Relaxed structures from a DFT study of these cases:
- an inhibitor layer of 3-hexyne (bound by hexyne + H* → C6H11*) on amorphous MoO3 with 4.1 OH per nm² (a model of molybdenum's native oxide)
- a full inhibitor layer of 3-hexyne (bound by hexyne + H* → C6H11*) on amorphous MoO3 with 4.1 OH per nm² (a model of molybdenum's native oxide)

They can include metastable forms and reference structures, such as a clean host or a free molecule. Learned potentials proposed many of the starting structures, and made any amorphous part.

A slab (C30H56Mo24O75), relaxed in r2SCAN+rVV10 with the first 43 atoms held:
185
Lattice="13 0 0 -6.5 11.2583 0 0 0 30" pbc="T T F"
O -2.151 4.494 6
O -0.95 9.185 7.229
O 8.567 1.091 7.396
Mo -2.117 4.834 7.626
O -1.539 6.527 7.747
O 6.435 5.624 7.984
O 9.152 5.327 8.115
O -0.499 4.087 8.322
O 10.257 3.019 8.43
O 5.813 8.746 8.506
O 2.169 2.164 8.592
O 3.189 4.625 8.637
Mo -1.074 8.255 8.609
O 0.763 7.199 8.722
Mo 8.963 1.84 8.828
O 2.924 8.847 8.979
O 7.749 3.328 9.081
Mo 7.602 5.463 9.164
O -2.623 8.65 9.317
O 4.824 2.537 9.488
Mo 2.947 3.269 9.6
O 0.022 9.267 9.84
O 9.829 0.616 9.915
O -0.38 1.605 9.937
O 7.693 7.056 9.885
Mo 1.635 8.255 9.87
Mo -0.291 3.282 9.985
O -5.095 9.765 10.029
O 7.378 1.193 10.089
Mo 6.277 8.704 10.109
O -2.503 11.09 10.23
Mo 6.331 2.698 10.397
O 1.331 3.843 10.587
O 6.424 4.612 10.554
O -1.199 6.78 10.633
O 5.244 7.024 10.683
O 5.21 9.742 10.908
Mo -3.538 9.984 10.949
O 9.081 5.018 10.977
O -1.529 3.874 11.064
O 2.178 7.141 11.236
O 3.85 4.557 11.278
O 2.118 9.838 11.312
O 3.03 2.067 11.466
Mo 9.015 0.248 11.625
O 9.062 2.458 11.738
Mo 4.919 5.751 11.886
O -2.718 8.587 11.994
O 5.978 2.451 12.052
Mo 9.668 4.053 12.286
Mo -1.503 7.232 12.259
O -4.104 10.893 12.342
O 7.055 8.284 12.518
O 10.298 0.201 12.694
O 7.495 0.47 12.806
O 0.145 7.756 12.775
O -2.117 5.734 12.94
O 0.804 2.027 12.964
Mo 2.752 1.691 13.144
O 6.128 5.06 13.073
O 3.949 6.66 13.085
Mo 1.998 7.167 13.211
O 11.128 3.083 13.455
O 4.527 0.826 13.575
O 8.625 4.439 13.634
O 3.198 3.115 13.919
Mo 6.267 1.11 13.975
O 1.51 5.786 14.058
Mo -0.495 2.303 14.22
Mo 6.926 8.376 14.242
O 2.296 8.434 14.285
O -1.879 7.982 14.509
O 6.679 2.764 14.621
O 5.512 9.354 14.739
O 2.052 0.744 14.874
Mo 6.691 4.686 14.897
O 6.815 6.72 14.884
O 12.029 0.756 14.977
O -4.609 9.074 14.962
O 6.523 0.118 15.302
O 0.126 3.348 15.408
O 3.188 10.722 15.544
O 5.231 4.671 15.707
H -0.763 4.858 15.773
O -2.648 10.244 15.809
H 0.81 7.777 15.892
O -1.448 5.513 16.021
Mo -2.573 8.339 16.031
O 10.132 3.236 16.124
Mo 4.742 10.616 16.134
O 7.912 4.724 16.211
H 1.97 4.937 16.174
O -3.623 6.913 16.343
Mo -4.327 10.956 16.33
H 4.803 1.449 16.569
Mo 9.897 4.85 16.612
H 3.012 7.173 16.588
O -5.994 10.589 16.696
C 0.949 7.445 16.913
C 2.191 5.269 17.187
H 5.077 6.362 17.282
C 2.246 6.799 17.271
O -1.236 8.163 17.258
O 4.566 9.161 17.307
O 11.163 0.566 17.527
H 8.63 1.993 17.538
H 3.148 4.834 17.479
O 2.524 1.012 17.59
H 6.381 -0.001 17.743
C 4.865 1.552 17.656
C -0.084 7.603 17.744
O -3.762 9.387 17.697
H 1.413 4.869 17.843
H 5.493 2.422 17.861
H 6.77 8.14 17.888
H 8.62 0.339 18.134
H 0.209 1.915 18.092
C 3.488 1.77 18.179
H 6.451 5.718 18.18
C 5.584 6.38 18.244
H -1.726 10.706 18.187
C 5.469 0.283 18.265
O 9.965 4.812 18.307
H 2.557 7.104 18.275
C 8.67 1.385 18.442
C 11.209 1.488 18.494
C 6.015 7.797 18.601
C 4.872 8.753 18.563
C -0.646 2.165 18.713
H -3.258 7.134 18.823
H 7.789 1.6 19.046
H 4.893 5.989 18.993
C -4.102 9.045 18.964
H -5.237 10.857 19.135
C 3.115 2.529 19.22
C -0.167 7.238 19.19
H 5.698 0.437 19.322
C 9.927 1.671 19.252
H -1.028 6.575 19.333
H 3.276 9.826 19.349
H 0.725 6.66 19.442
H 2.069 2.486 19.506
H 4.876 3.712 19.476
H 0.338 3.879 19.481
C -3.754 7.847 19.47
H 9.904 2.69 19.641
H 6.483 7.807 19.584
C 4.106 9.163 19.584
C -0.505 3.237 19.745
H -1.39 3.879 19.739
C -4.801 10.1 19.787
H 2.877 5.213 19.908
H -1.201 9.011 19.892
H 0.564 9.127 19.97
H 9.959 1.002 20.121
C 4.017 3.37 20.059
C -0.287 8.455 20.108
H 7.358 9.643 20.317
H -3.016 11.227 20.307
H 7.503 5.863 20.429
H 9.151 5.264 20.501
C 3.288 4.56 20.68
C -3.862 10.753 20.804
H 4.432 2.753 20.869
C -4.016 7.397 20.873
C 8.453 5.964 20.958
C 4.299 8.795 21.018
H 5.151 8.119 21.128
H 0.585 2.039 21.21
C -0.298 2.68 21.16
H -0.317 8.147 21.155
H 2.459 4.221 21.306
H 3.96 5.152 21.303
H 2.115 0.262 21.38
H 8.287 8.075 21.374
H 3.421 8.236 21.369
H -1.156 2.081 21.471
H -3.084 7.452 21.454
H -3.469 10.015 21.504
H 5.355 10.605 21.593
H -0.172 3.492 21.88
C 4.489 10.021 21.915
H 3.614 10.673 21.87
H 8.296 5.671 21.999
H 4.636 9.731 22.957
